Relaxed structures: Pm-3m FeRh(100) on I41/amd YSi2(001)

8 cells of FeRh(100) on 5 of YSi2(001), with [01-1] along [2-10]; the film is strained by +4.7% and +4.7% in the plane and −5.2% along its normal. The learned potential PET-MAD placed the film on the substrate, for up to three pairs of terminations. DFT then relaxed up to 6 Å on each side of the interface, with the rest of the substrate held and the rest of the film rigid, and the same atoms of each slab alone.

The interface (32 Fe, 32 Rh, 40 Si and 20 Y atoms), relaxed in r2SCAN+rVV10:
124
Lattice="3.9527 7.9054 0 -7.9054 3.9527 0 0 0 38.4" pbc="T T F"
Si -5.926 3.947 6.943
Si -1.973 3.947 6.943
Si -5.926 7.899 6.943
Si -1.973 7.9 6.943
Si 1.979 7.9 6.943
Y -3.948 1.973 8.039
Y 0.004 1.974 8.039
Y -3.948 5.926 8.039
Y 0.004 5.926 8.039
Y -3.948 9.879 8.039
Si -5.926 3.949 9.231
Si -1.973 3.949 9.231
Si -5.926 7.902 9.231
Si -1.973 7.902 9.231
Si 1.98 7.902 9.231
Si -1.973 1.973 10.48
Si -5.926 5.926 10.48
Si -1.973 5.926 10.48
Si 1.98 5.926 10.48
Si -1.973 9.879 10.48
Y -3.953 3.951 11.671
Y 0 3.952 11.671
Y -3.953 7.904 11.671
Y 0 7.904 11.671
Y 3.953 7.904 11.671
Si -1.976 1.976 12.789
Si -5.929 5.929 12.789
Si -1.976 5.929 12.789
Si 1.976 5.929 12.789
Si -1.976 9.882 12.789
Si -3.953 1.976 14.041
Si 0 1.976 14.041
Si -3.953 5.929 14.041
Si 0 5.929 14.041
Si -3.953 9.882 14.041
Y -1.988 3.94 15.149
Y -5.91 3.953 15.122
Y -5.925 7.901 15.144
Y 1.959 7.907 15.127
Y -1.959 7.913 15.158
Si -3.985 5.878 16.343
Si 0.028 5.971 16.324
Si -0.037 1.757 16.435
Si -3.947 1.989 16.381
Si -3.898 10.088 16.418
Si -0.023 3.923 17.498
Si -3.928 7.922 17.506
Si 0.099 7.925 17.73
Si -4.061 3.945 17.776
Y -1.951 5.934 18.398
Y 2.011 5.826 18.457
Y -5.969 6.028 18.537
Y -1.994 2.122 18.7
Y -1.962 9.753 18.674
Si -7.813 3.969 19.264
Si 0.113 3.859 20.234
Si -4.142 8.144 20.237
Si -3.891 5.664 20.491
Si -0.044 6.491 20.492
Si 2.107 7.758 20.581
Fe 0.095 8.92 21.133
Fe -0.126 1.565 21.205
Fe -4.701 3.411 21.204
Fe -3.625 10.421 21.237
Fe -1.833 4.734 21.339
Fe -2.164 7.371 21.318
Fe 1.838 5.358 21.494
Fe -5.844 6.663 21.531
Rh -2.616 2.654 22.694
Rh 0.097 3.75 22.723
Rh -4.137 8.318 22.748
Rh -6.48 4.383 22.79
Rh -3.722 5.473 22.847
Rh -0.318 6.592 22.849
Rh -1.569 9.499 22.803
Rh 2.427 7.672 22.854
Fe 1.59 5.467 24.034
Fe -5.654 6.585 24.046
Fe -0.532 1.694 24.078
Fe -3.585 10.431 24.142
Fe -4.519 3.516 24.196
Fe -1.647 4.676 24.185
Fe -2.408 7.397 24.199
Fe 0.454 8.587 24.155
Rh -2.507 2.602 25.597
Rh 0.405 3.603 25.585
Rh -6.514 4.555 25.599
Rh -3.613 5.554 25.626
Rh -0.446 6.532 25.622
Rh 2.414 7.548 25.617
Rh -4.482 8.473 25.592
Rh -1.552 9.479 25.619
Fe -0.556 1.597 27.031
Fe -4.509 3.574 27.031
Fe -1.544 4.562 27.031
Fe 1.42 5.55 27.031
Fe -5.497 6.538 27.031
Fe -2.532 7.527 27.031
Fe 0.432 8.515 27.031
Fe -3.52 10.491 27.031
Rh -2.532 2.586 28.446
Rh 0.432 3.574 28.446
Rh -6.485 4.562 28.446
Rh -3.52 5.55 28.446
Rh -0.556 6.538 28.446
Rh 2.409 7.527 28.446
Rh -4.509 8.515 28.446
Rh -1.544 9.503 28.446
Fe -0.556 1.597 29.86
Fe -4.509 3.574 29.86
Fe -1.544 4.562 29.86
Fe 1.42 5.55 29.86
Fe -5.497 6.538 29.86
Fe -2.532 7.527 29.86
Fe 0.432 8.515 29.86
Fe -3.52 10.491 29.86
Rh -2.532 2.586 31.275
Rh 0.432 3.574 31.275
Rh -6.485 4.562 31.275
Rh -3.52 5.55 31.275
Rh -0.556 6.538 31.275
Rh 2.409 7.527 31.275
Rh -4.509 8.515 31.275
Rh -1.544 9.503 31.275

The strained slab of Pm-3m FeRh(100) alone (32 Fe and 32 Rh atoms), relaxed in r2SCAN+rVV10:
64
Lattice="3.9527 7.9054 0 -7.9054 3.9527 0 0 0 23.04" pbc="T T F"
Fe -0.686 1.82 6.792
Fe -4.639 3.796 6.792
Fe -1.673 4.785 6.792
Fe 1.291 5.773 6.792
Fe -5.626 6.761 6.792
Fe -2.662 7.749 6.792
Fe 0.303 8.738 6.792
Fe -3.65 10.714 6.792
Rh -2.662 2.808 7.972
Rh 0.302 3.796 7.972
Rh -6.615 4.785 7.972
Rh -3.65 5.773 7.972
Rh -0.686 6.761 7.972
Rh 2.279 7.749 7.972
Rh -4.639 8.738 7.972
Rh -1.674 9.725 7.972
Fe -0.686 1.82 9.379
Fe -4.639 3.796 9.379
Fe -1.674 4.785 9.379
Fe 1.29 5.772 9.379
Fe -5.626 6.762 9.379
Fe -2.663 7.749 9.379
Fe 0.303 8.738 9.379
Fe -3.65 10.714 9.379
Rh -2.662 2.809 10.803
Rh 0.302 3.796 10.803
Rh -6.615 4.785 10.803
Rh -3.651 5.772 10.803
Rh -0.686 6.762 10.803
Rh 2.278 7.748 10.803
Rh -4.638 8.738 10.803
Rh -1.675 9.725 10.803
Fe -0.686 1.82 12.227
Fe -4.638 3.796 12.227
Fe -1.674 4.785 12.227
Fe 1.291 5.773 12.227
Fe -5.627 6.761 12.227
Fe -2.662 7.749 12.227
Fe 0.302 8.737 12.227
Fe -3.65 10.714 12.227
Rh -2.662 2.808 13.642
Rh 0.302 3.796 13.642
Rh -6.615 4.785 13.642
Rh -3.65 5.773 13.642
Rh -0.686 6.761 13.642
Rh 2.279 7.749 13.642
Rh -4.638 8.737 13.642
Rh -1.674 9.726 13.642
Fe -0.686 1.82 15.057
Fe -4.638 3.796 15.057
Fe -1.674 4.785 15.057
Fe 1.291 5.773 15.057
Fe -5.627 6.761 15.057
Fe -2.662 7.749 15.057
Fe 0.302 8.737 15.057
Fe -3.65 10.714 15.057
Rh -2.662 2.808 16.472
Rh 0.302 3.796 16.472
Rh -6.615 4.785 16.472
Rh -3.65 5.773 16.472
Rh -0.686 6.761 16.472
Rh 2.279 7.749 16.472
Rh -4.638 8.737 16.472
Rh -1.674 9.726 16.472

The strained slab of Pm-3m FeRh(100) alone (32 Fe and 32 Rh atoms), relaxed in r2SCAN+rVV10:
64
Lattice="3.9527 7.9054 0 -7.9054 3.9527 0 0 0 23.04" pbc="T T F"
Rh -0.515 2.466 6.631
Rh -4.468 4.442 6.631
Rh -1.503 5.43 6.631
Rh 1.461 6.418 6.631
Rh -5.456 7.407 6.631
Rh -2.491 8.395 6.631
Rh 0.473 9.383 6.631
Rh -3.48 11.359 6.631
Fe -2.492 3.454 7.847
Fe 0.473 4.442 7.848
Fe -6.444 5.431 7.848
Fe -3.48 6.419 7.848
Fe -0.515 7.407 7.848
Fe 2.449 8.395 7.848
Fe -4.468 9.383 7.848
Fe -1.504 10.371 7.848
Rh -0.516 2.466 9.385
Rh -4.468 4.442 9.385
Rh -1.504 5.43 9.385
Rh 1.461 6.418 9.385
Rh -5.457 7.406 9.385
Rh -2.492 8.395 9.385
Rh 0.473 9.383 9.385
Rh -3.48 11.359 9.385
Fe -2.492 3.454 10.774
Fe 0.473 4.442 10.774
Fe -6.445 5.43 10.774
Fe -3.48 6.418 10.774
Fe -0.516 7.407 10.774
Fe 2.449 8.395 10.774
Fe -4.468 9.383 10.774
Fe -1.504 10.371 10.774
Rh -0.515 2.466 12.227
Rh -4.468 4.442 12.227
Rh -1.504 5.43 12.227
Rh 1.461 6.419 12.227
Rh -5.456 7.407 12.227
Rh -2.492 8.395 12.227
Rh 0.473 9.383 12.227
Rh -3.48 11.359 12.227
Fe -2.492 3.454 13.642
Fe 0.473 4.442 13.642
Fe -6.445 5.43 13.642
Fe -3.48 6.418 13.642
Fe -0.516 7.407 13.642
Fe 2.449 8.395 13.642
Fe -4.468 9.383 13.642
Fe -1.504 10.371 13.642
Rh -0.515 2.466 15.057
Rh -4.468 4.442 15.057
Rh -1.504 5.43 15.057
Rh 1.461 6.419 15.057
Rh -5.456 7.407 15.057
Rh -2.492 8.395 15.057
Rh 0.473 9.383 15.057
Rh -3.48 11.359 15.057
Fe -2.492 3.454 16.472
Fe 0.473 4.442 16.472
Fe -6.445 5.43 16.472
Fe -3.48 6.418 16.472
Fe -0.516 7.407 16.472
Fe 2.449 8.395 16.472
Fe -4.468 9.383 16.472
Fe -1.504 10.371 16.472
